Relaxed structures from a DFT study of Al on Si's site at the Frank partial of interstitial type in Si (Fd-3m)

They can include metastable forms and reference structures, such as a clean host or a free molecule. Learned potentials proposed many of the starting structures, and made any amorphous part.

The defect in the dipole's cell (AlSi623, charge +1), relaxed in r2SCAN:
624
Lattice="20.0514 -20.3168 -0.0005 20.2121 20.3168 -0.0013 0 0 15.3992" pbc="T T T"
Si 25.353 -12.402 0.016
Si 25.369 -10.061 0.048
Si 18.648 -9.76 0.018
Si 14.119 -9.159 0.006
Si 20.898 -9.013 0.035
Si 14.139 -6.767 0.043
Si 25.563 6.799 0.036
Si 18.799 9.017 0.035
Si 25.58 9.191 0.001
Si 21.046 9.771 0.014
Si 14.335 12.39 0.02
Si 27.654 -9.541 0.088
Si 27.655 -7.164 0.094
Si 20.925 -6.662 0.069
Si 29.926 -6.62 0.09
Si 23.205 -5.976 0.084
Si 16.375 -5.896 0.064
Si 29.949 -4.246 0.106
Si 23.254 -3.599 0.117
Si 16.391 -3.516 0.112
Si 25.54 -2.888 0.131
Si 11.803 -2.81 0.119
Si 18.672 -2.737 0.117
Si 21.046 2.751 0.115
Si 27.858 2.886 0.061
Si 23.324 3.535 0.103
Si 16.456 3.6 0.13
Si 23.332 5.916 0.058
Si 16.497 5.975 0.092
Si 9.776 6.553 0.124
Si 18.776 6.666 0.07
Si 12.042 7.13 0.11
Si 12.04 9.51 0.09
Si 14.322 10.046 0.053
Si 25.457 -0.458 0.176
Si 18.729 -0.366 0.183
Si 21.01 0.379 0.177
Si 14.169 2.89 0.16
Si 9.756 4.157 0.172
Si 27.645 0.415 0.264
Si 14.181 0.47 0.273
Si 11.917 -0.296 0.425
Si 8.292 -1.336 1.474
Si 31.186 1.3 1.549
Si 6.003 -1.135 1.603
Si 33.612 -1.127 1.747
Si 5.944 1.126 1.66
Si 33.521 1.129 1.695
Si 3.832 1.955 1.748
Si 22.07 18.349 1.742
Si 19.723 -19.149 1.765
Si 17.552 -15.996 1.849
Si 6.383 -4.761 1.844
Si 8.503 -3.63 1.841
Si 35.752 -1.943 1.796
Si 37.786 1.979 1.753
Si 31.147 3.643 1.843
Si 33.284 4.778 1.849
Si 22.124 16.009 1.84
Si 19.92 19.157 1.768
Si 24.112 -16.064 1.874
Si 19.748 -15.204 1.864
Si 26.439 -13.257 1.941
Si 13.069 -13.206 1.875
Si 19.75 -12.872 1.902
Si 15.257 -12.232 1.895
Si 21.987 -12.146 1.92
Si 15.273 -9.872 1.928
Si 10.811 -9.562 1.894
Si 17.504 -9.017 1.946
Si 10.858 -7.185 1.889
Si 33.325 -4.747 1.898
Si 35.614 -4.252 1.878
Si 6.358 4.735 1.898
Si 28.843 7.23 1.888
Si 22.196 9.034 1.942
Si 28.888 9.608 1.892
Si 24.422 9.897 1.922
Si 17.704 12.149 1.92
Si 24.43 12.254 1.888
Si 19.936 12.883 1.899
Si 13.247 13.244 1.945
Si 26.613 13.231 1.867
Si 19.931 15.214 1.86
Si 28.739 -10.453 2.019
Si 22.012 -9.811 1.956
Si 24.289 -9.189 1.975
Si 31 -7.517 2.023
Si 24.316 -6.824 2.002
Si 17.526 -6.654 1.984
Si 26.599 -6.218 2.019
Si 12.983 -6.026 1.971
Si 19.791 -5.88 1.999
Si 26.668 -3.81 2.033
Si 12.973 -3.591 2.034
Si 19.829 -3.516 2.037
Si 28.988 -3.249 2.048
Si 22.123 -2.787 2.048
Si 15.236 -2.735 2.044
Si 24.492 2.754 2.034
Si 19.892 3.529 2.036
Si 26.745 3.627 2.02
Si 19.92 5.893 1.998
Si 26.725 6.065 1.966
Si 13.109 6.199 2.039
Si 22.181 6.672 1.978
Si 15.389 6.82 2.014
Si 8.693 7.486 2.034
Si 15.41 9.183 1.98
Si 17.684 9.814 1.957
Si 10.955 10.424 2.019
Al 28.838 -0.746 2.076
Si 22.169 -0.411 2.112
Si 17.584 0.421 2.113
Si 24.456 0.354 2.141
Si 17.603 2.797 2.057
Si 10.791 3.152 2.132
Si 13.072 3.793 2.075
Si 15.314 -0.341 2.17
Si 10.876 0.715 2.425
Si 8.82 -0.067 3.337
Si 5.022 -1.923 3.549
Si 30.734 0.164 3.585
Si 7.144 1.596 3.58
Si 34.612 1.946 3.577
Si 20.741 -18.343 3.692
Si 32.407 -1.595 3.687
Si 2.865 -1.158 3.656
Si 36.813 -1.145 3.687
Si 2.829 1.155 3.671
Si 36.772 1.169 3.661
Si 18.904 18.352 3.693
Si 20.824 -16.001 3.783
Si 23.042 -15.265 3.801
Si 16.458 -15.225 3.777
Si 23.075 -12.952 3.841
Si 16.428 -12.902 3.815
Si 18.643 -12.096 3.83
Si 11.96 -10.214 3.822
Si 9.709 -6.532 3.805
Si 5.177 -4.212 3.759
Si 9.728 -4.143 3.789
Si 32.251 -3.905 3.837
Si 7.441 3.879 3.82
Si 29.991 4.221 3.806
Si 34.496 4.239 3.764
Si 29.995 6.6 3.81
Si 32.131 7.741 3.806
Si 25.581 9.193 3.85
Si 27.741 10.262 3.818
Si 21.049 12.112 3.826
Si 27.785 12.625 3.797
Si 23.26 12.924 3.809
Si 16.612 12.952 3.841
Si 23.222 15.245 3.77
Si 16.638 15.265 3.802
Si 18.852 16.009 3.78
Si 25.355 -12.398 3.866
Si 25.372 -10.055 3.9
Si 18.654 -9.754 3.867
Si 27.657 -9.533 3.94
Si 14.123 -9.155 3.857
Si 20.905 -9.006 3.884
Si 27.654 -7.151 3.95
Si 14.141 -6.764 3.892
Si 20.938 -6.652 3.918
Si 23.224 -5.966 3.932
Si 16.378 -5.894 3.913
Si 23.33 3.535 3.948
Si 23.335 5.917 3.905
Si 16.497 5.976 3.941
Si 18.776 6.667 3.919
Si 25.564 6.802 3.886
Si 18.799 9.018 3.884
Si 12.038 9.512 3.943
Si 21.046 9.771 3.863
Si 14.321 10.047 3.904
Si 14.335 12.39 3.87
Si 29.921 -6.589 3.968
Si 29.942 -4.2 3.999
Si 23.285 -3.586 3.96
Si 16.394 -3.515 3.96
Si 25.599 -2.904 3.972
Si 11.803 -2.81 3.969
Si 18.676 -2.736 3.965
Si 25.733 -0.487 4.02
Si 18.733 -0.366 4.027
Si 21.018 0.379 4.018
Si 21.052 2.751 3.962
Si 14.168 2.89 4.009
Si 27.947 2.912 3.975
Si 16.456 3.6 3.979
Si 9.755 4.158 4.022
Si 9.776 6.553 3.975
Si 12.041 7.132 3.961
Si 14.18 0.47 4.122
Si 11.915 -0.296 4.275
Si 28.133 0.428 4.305
Si 8.289 -1.335 5.324
Si 6 -1.134 5.452
Si 5.941 1.127 5.509
Si 33.721 1.146 5.515
Si 31.454 1.442 5.458
Si 19.724 -19.147 5.611
Si 35.817 -1.957 5.607
Si 33.702 -1.118 5.559
Si 3.829 1.955 5.597
Si 37.787 1.982 5.597
Si 22.069 18.351 5.59
Si 19.919 19.159 5.612
Si 24.112 -16.063 5.723
Si 17.552 -15.993 5.697
Si 19.749 -15.203 5.711
Si 13.09 -13.179 5.731
Si 15.274 -12.216 5.746
Si 10.812 -9.561 5.746
Si 10.859 -7.184 5.74
Si 6.383 -4.76 5.693
Si 35.626 -4.258 5.729
Si 8.502 -3.629 5.691
Si 31.204 3.73 5.725
Si 6.357 4.736 5.748
Si 33.329 4.816 5.71
Si 28.842 7.237 5.746
Si 28.888 9.613 5.745
Si 24.43 12.254 5.737
Si 19.936 12.883 5.747
Si 26.612 13.232 5.717
Si 19.931 15.214 5.708
Si 22.123 16.011 5.688
Si 26.439 -13.256 5.791
Si 19.752 -12.871 5.751
Si 21.988 -12.145 5.769
Si 15.281 -9.86 5.779
Si 22.014 -9.808 5.807
Si 24.29 -9.184 5.827
Si 17.511 -9.009 5.796
Si 17.532 -6.648 5.833
Si 12.983 -6.026 5.821
Si 19.798 -5.875 5.846
Si 33.335 -4.747 5.764
Si 19.92 5.893 5.846
Si 26.723 6.077 5.818
Si 22.181 6.672 5.826
Si 22.196 9.034 5.79
Si 15.41 9.183 5.83
Si 17.684 9.815 5.806
Si 24.422 9.897 5.772
Si 17.704 12.15 5.769
Si 13.252 13.244 5.797
Si 28.74 -10.449 5.87
Si 31.002 -7.512 5.88
Si 24.318 -6.819 5.858
Si 26.6 -6.209 5.88
Si 26.649 -3.8 5.913
Si 12.973 -3.591 5.883
Si 19.839 -3.51 5.881
Si 22.138 -2.784 5.888
Si 15.237 -2.735 5.892
Si 22.217 -0.409 5.914
Si 24.532 0.356 5.94
Si 17.604 2.796 5.904
Si 24.502 2.758 5.871
Si 19.893 3.529 5.881
Si 26.742 3.645 5.884
Si 13.07 3.793 5.925
Si 13.108 6.199 5.889
Si 15.388 6.82 5.863
Si 8.693 7.489 5.884
Si 10.956 10.428 5.872
Si 28.926 -3.156 5.961
Si 15.315 -0.342 6.017
Si 17.586 0.421 5.957
Si 10.79 3.151 5.981
Si 28.877 -0.71 6.33
Si 10.871 0.715 6.276
Si 8.815 -0.066 7.188
Si 30.896 0.087 7.261
Si 5.02 -1.922 7.399
Si 7.137 1.595 7.432
Si 20.738 -18.343 7.543
Si 32.551 -1.589 7.501
Si 2.863 -1.157 7.506
Si 36.819 -1.146 7.533
Si 2.826 1.155 7.521
Si 36.814 1.168 7.528
Si 34.669 1.952 7.46
Si 18.909 18.352 7.541
Si 20.823 -16.001 7.633
Si 16.472 -15.22 7.632
Si 5.177 -4.211 7.609
Si 9.727 -4.142 7.639
Si 34.517 4.244 7.627
Si 27.784 12.627 7.648
Si 23.221 15.247 7.618
Si 18.858 16.009 7.631
Si 23.042 -15.265 7.651
Si 23.076 -12.951 7.691
Si 16.435 -12.898 7.668
Si 25.356 -12.396 7.716
Si 18.647 -12.095 7.681
Si 11.959 -10.217 7.673
Si 18.654 -9.754 7.718
Si 14.122 -9.156 7.707
Si 20.903 -9.008 7.734
Si 14.141 -6.765 7.742
Si 9.709 -6.531 7.655
Si 32.254 -3.879 7.681
Si 7.44 3.879 7.67
Si 29.963 4.201 7.663
Si 29.986 6.587 7.665
Si 25.562 6.804 7.738
Si 32.126 7.736 7.658
Si 18.799 9.018 7.732
Si 25.579 9.195 7.701
Si 21.045 9.772 7.711
Si 27.74 10.264 7.67
Si 21.049 12.113 7.675
Si 14.337 12.389 7.722
Si 23.26 12.927 7.657
Si 16.614 12.951 7.693
Si 16.645 15.265 7.657
Si 25.374 -10.053 7.75
Si 27.659 -9.528 7.792
Si 27.659 -7.146 7.804
Si 20.931 -6.657 7.77
Si 29.922 -6.567 7.815
Si 23.211 -5.971 7.785
Si 16.378 -5.894 7.761
Si 23.261 -3.594 7.819
Si 16.396 -3.515 7.807
Si 25.548 -2.887 7.841
Si 11.803 -2.811 7.818
Si 18.679 -2.736 7.809
Si 21.042 0.378 7.842
Si 21.053 2.75 7.805
Si 27.905 2.849 7.817
Si 23.33 3.53 7.792
Si 16.455 3.6 7.825
Si 23.335 5.914 7.751
Si 16.497 5.975 7.789
Si 9.775 6.553 7.825
Si 18.775 6.667 7.767
Si 12.041 7.132 7.811
Si 12.039 9.513 7.793
Si 14.323 10.046 7.754
Si 29.943 -4.167 7.86
Si 25.552 -0.463 7.946
Si 18.748 -0.366 7.859
Si 14.168 2.889 7.856
Si 9.754 4.157 7.872
Si 14.178 0.469 7.967
Si 11.914 -0.297 8.122
Si 27.797 0.325 8.136
Si 8.284 -1.335 9.175
Si 31.402 1.371 9.23
Si 5.994 -1.134 9.305
Si 33.747 -1.109 9.423
Si 5.933 1.126 9.363
Si 33.683 1.152 9.354
Si 22.069 18.35 9.441
Si 19.737 -19.148 9.472
Si 6.381 -4.758 9.544
Si 8.502 -3.629 9.541
Si 35.848 -1.952 9.471
Si 3.819 1.953 9.453
Si 37.805 1.981 9.466
Si 22.126 16.01 9.54
Si 19.92 19.158 9.466
Si 24.109 -16.065 9.574
Si 17.559 -15.993 9.552
Si 19.753 -15.203 9.565
Si 26.438 -13.256 9.641
Si 13.084 -13.195 9.578
Si 19.753 -12.872 9.603
Si 15.268 -12.224 9.596
Si 21.988 -12.146 9.62
Si 15.277 -9.867 9.629
Si 10.811 -9.563 9.596
Si 17.506 -9.015 9.646
Si 10.858 -7.185 9.589
Si 33.333 -4.742 9.605
Si 35.626 -4.253 9.578
Si 31.193 3.671 9.555
Si 6.356 4.736 9.598
Si 33.31 4.797 9.557
Si 28.836 7.233 9.597
Si 22.194 9.035 9.638
Si 28.886 9.61 9.595
Si 24.418 9.903 9.619
Si 17.707 12.148 9.619
Si 24.427 12.258 9.586
Si 19.938 12.882 9.598
Si 13.253 13.249 9.645
Si 26.611 13.234 9.568
Si 19.935 15.214 9.56
Si 28.74 -10.45 9.72
Si 22.012 -9.81 9.657
Si 24.287 -9.186 9.677
Si 31.002 -7.502 9.726
Si 24.311 -6.823 9.708
Si 17.525 -6.653 9.683
Si 26.592 -6.208 9.729
Si 12.983 -6.027 9.67
Si 19.788 -5.881 9.697
Si 12.974 -3.591 9.731
Si 19.822 -3.518 9.733
Si 22.11 -2.788 9.744
Si 15.237 -2.736 9.74
Si 24.473 2.754 9.73
Si 19.888 3.528 9.726
Si 26.727 3.625 9.725
Si 19.918 5.892 9.692
Si 26.718 6.064 9.665
Si 13.11 6.196 9.737
Si 22.178 6.672 9.671
Si 15.39 6.818 9.712
Si 8.692 7.488 9.734
Si 15.412 9.181 9.679
Si 17.686 9.813 9.656
Si 10.955 10.433 9.719
Si 26.63 -3.799 9.76
Si 28.906 -3.155 9.815
Si 22.136 -0.411 9.794
Si 17.587 0.42 9.793
Si 24.398 0.357 9.832
Si 17.601 2.796 9.75
Si 10.791 3.15 9.831
Si 13.073 3.791 9.773
Si 15.316 -0.342 9.859
Si 28.822 -0.713 10.114
Si 10.876 0.714 10.124
Si 8.819 -0.066 11.036
Si 30.852 0.074 11.071
Si 5.012 -1.922 11.254
Si 32.525 -1.589 11.325
Si 7.142 1.595 11.278
Si 34.639 1.944 11.304
Si 20.728 -18.346 11.412
Si 2.852 -1.158 11.364
Si 36.834 -1.143 11.398
Si 2.818 1.154 11.383
Si 36.792 1.17 11.38
Si 18.918 18.353 11.403
Si 20.822 -16.003 11.487
Si 23.041 -15.267 11.503
Si 16.464 -15.225 11.482
Si 23.074 -12.953 11.542
Si 16.43 -12.903 11.517
Si 18.643 -12.098 11.531
Si 11.957 -10.223 11.522
Si 9.709 -6.531 11.504
Si 5.176 -4.21 11.46
Si 9.728 -4.142 11.488
Si 32.248 -3.882 11.523
Si 7.44 3.878 11.519
Si 29.96 4.179 11.494
Si 34.507 4.237 11.474
Si 29.988 6.571 11.507
Si 32.123 7.73 11.504
Si 25.575 9.2 11.545
Si 27.737 10.265 11.518
Si 21.049 12.112 11.527
Si 27.784 12.628 11.497
Si 23.259 12.925 11.51
Si 16.616 12.951 11.542
Si 23.221 15.247 11.472
Si 16.646 15.265 11.502
Si 18.858 16.01 11.481
Si 25.354 -12.399 11.566
Si 25.372 -10.056 11.599
Si 18.65 -9.758 11.568
Si 27.657 -9.531 11.64
Si 14.119 -9.16 11.556
Si 20.899 -9.012 11.584
Si 14.138 -6.768 11.592
Si 20.925 -6.661 11.619
Si 23.204 -5.975 11.634
Si 16.373 -5.898 11.612
Si 23.306 3.541 11.641
Si 23.324 5.921 11.601
Si 16.499 5.974 11.64
Si 18.777 6.665 11.618
Si 25.552 6.811 11.577
Si 18.8 9.017 11.584
Si 12.042 9.506 11.636
Si 21.046 9.77 11.563
Si 14.324 10.044 11.601
Si 14.34 12.387 11.567
Si 27.655 -7.149 11.65
Si 29.918 -6.57 11.663
Si 29.936 -4.17 11.704
Si 23.246 -3.599 11.667
Si 16.389 -3.518 11.659
Si 25.53 -2.891 11.687
Si 11.805 -2.811 11.667
Si 18.667 -2.739 11.663
Si 18.707 -0.367 11.718
Si 20.974 0.379 11.703
Si 21.033 2.752 11.657
Si 27.892 2.837 11.656
Si 14.171 2.889 11.707
Si 16.458 3.598 11.677
Si 9.755 4.156 11.721
Si 9.776 6.551 11.673
Si 12.042 7.128 11.657
Si 25.514 -0.466 11.785
Si 14.187 0.469 11.818
Si 27.769 0.308 11.94
Si 11.921 -0.297 11.971
Si 8.289 -1.336 13.022
Si 31.356 1.352 13.064
Si 6 -1.135 13.152
Si 5.944 1.126 13.21
Si 33.641 1.144 13.198
Si 19.702 -19.148 13.335
Si 35.824 -1.951 13.319
Si 33.715 -1.117 13.259
Si 3.832 1.954 13.3
Si 37.757 1.975 13.335
Si 22.058 18.352 13.304
Si 19.905 19.158 13.335
Si 24.112 -16.064 13.424
Si 17.548 -15.998 13.404
Si 19.745 -15.207 13.415
Si 13.079 -13.201 13.425
Si 15.262 -12.228 13.445
Si 10.81 -9.564 13.444
Si 10.858 -7.186 13.439
Si 6.383 -4.759 13.394
Si 33.337 -4.749 13.442
Si 35.626 -4.254 13.423
Si 8.503 -3.629 13.391
Si 31.183 3.657 13.395
Si 6.357 4.734 13.448
Si 33.301 4.788 13.404
Si 28.836 7.229 13.436
Si 28.886 9.607 13.44
Si 24.429 12.254 13.438
Si 19.936 12.883 13.45
Si 26.612 13.232 13.418
Si 19.931 15.215 13.412
Si 22.123 16.01 13.392
Si 26.439 -13.258 13.49
Si 19.748 -12.876 13.453
Si 21.983 -12.149 13.47
Si 15.274 -9.871 13.478
Si 22.008 -9.814 13.506
Si 24.283 -9.191 13.526
Si 17.503 -9.018 13.496
Si 17.522 -6.656 13.533
Si 12.982 -6.027 13.52
Si 19.784 -5.884 13.547
Si 26.7 3.652 13.541
Si 19.919 5.892 13.547
Si 26.708 6.078 13.5
Si 22.179 6.671 13.528
Si 22.195 9.034 13.492
Si 15.411 9.182 13.529
Si 17.685 9.814 13.507
Si 24.421 9.897 13.472
Si 17.704 12.15 13.471
Si 13.254 13.242 13.489
Si 28.74 -10.455 13.567
Si 31.008 -7.529 13.558
Si 24.306 -6.828 13.555
Si 26.586 -6.217 13.576
Si 26.618 -3.809 13.6
Si 12.973 -3.592 13.583
Si 19.818 -3.521 13.585
Si 22.104 -2.79 13.595
Si 15.236 -2.736 13.593
Si 22.099 -0.413 13.63
Si 17.602 2.796 13.607
Si 24.454 2.759 13.568
Si 19.889 3.528 13.585
Si 13.073 3.792 13.624
Si 13.11 6.198 13.587
Si 15.39 6.819 13.563
Si 8.692 7.485 13.583
Si 10.959 10.416 13.56
Si 28.892 -3.17 13.658
Si 15.314 -0.342 13.72
Si 17.583 0.42 13.662
Si 24.342 0.361 13.65
Si 10.792 3.15 13.68
Si 28.779 -0.716 13.931
Si 10.878 0.714 13.973
Si 8.821 -0.068 14.884
Si 30.806 0.037 14.908
Si 5.024 -1.924 15.1
Si 7.146 1.595 15.129
Si 20.741 -18.344 15.248
Si 32.497 -1.608 15.169
Si 2.867 -1.158 15.209
Si 2.829 1.154 15.224
Si 34.545 1.926 15.185
Si 20.823 -16.003 15.335
Si 16.453 -15.232 15.332
Si 5.177 -4.212 15.309
Si 9.728 -4.143 15.339
Si 36.776 -1.148 15.266
Si 36.722 1.166 15.251
Si 29.952 4.185 15.328
Si 34.492 4.227 15.324
Si 32.121 7.732 15.35
Si 27.784 12.625 15.346
Si 23.221 15.245 15.32
Si 18.85 16.011 15.333
Si 18.877 18.355 15.265
Si 23.041 -15.267 15.352
Si 23.073 -12.954 15.391
Si 16.423 -12.909 15.367
Si 18.637 -12.102 15.381
Si 11.957 -10.221 15.37
Si 9.709 -6.532 15.354
Si 32.25 -3.904 15.359
Si 7.442 3.879 15.369
Si 29.987 6.576 15.351
Si 27.74 10.261 15.367
Si 21.049 12.112 15.377
Si 23.26 12.925 15.359
Si 16.611 12.954 15.394
Si 16.638 15.269 15.355
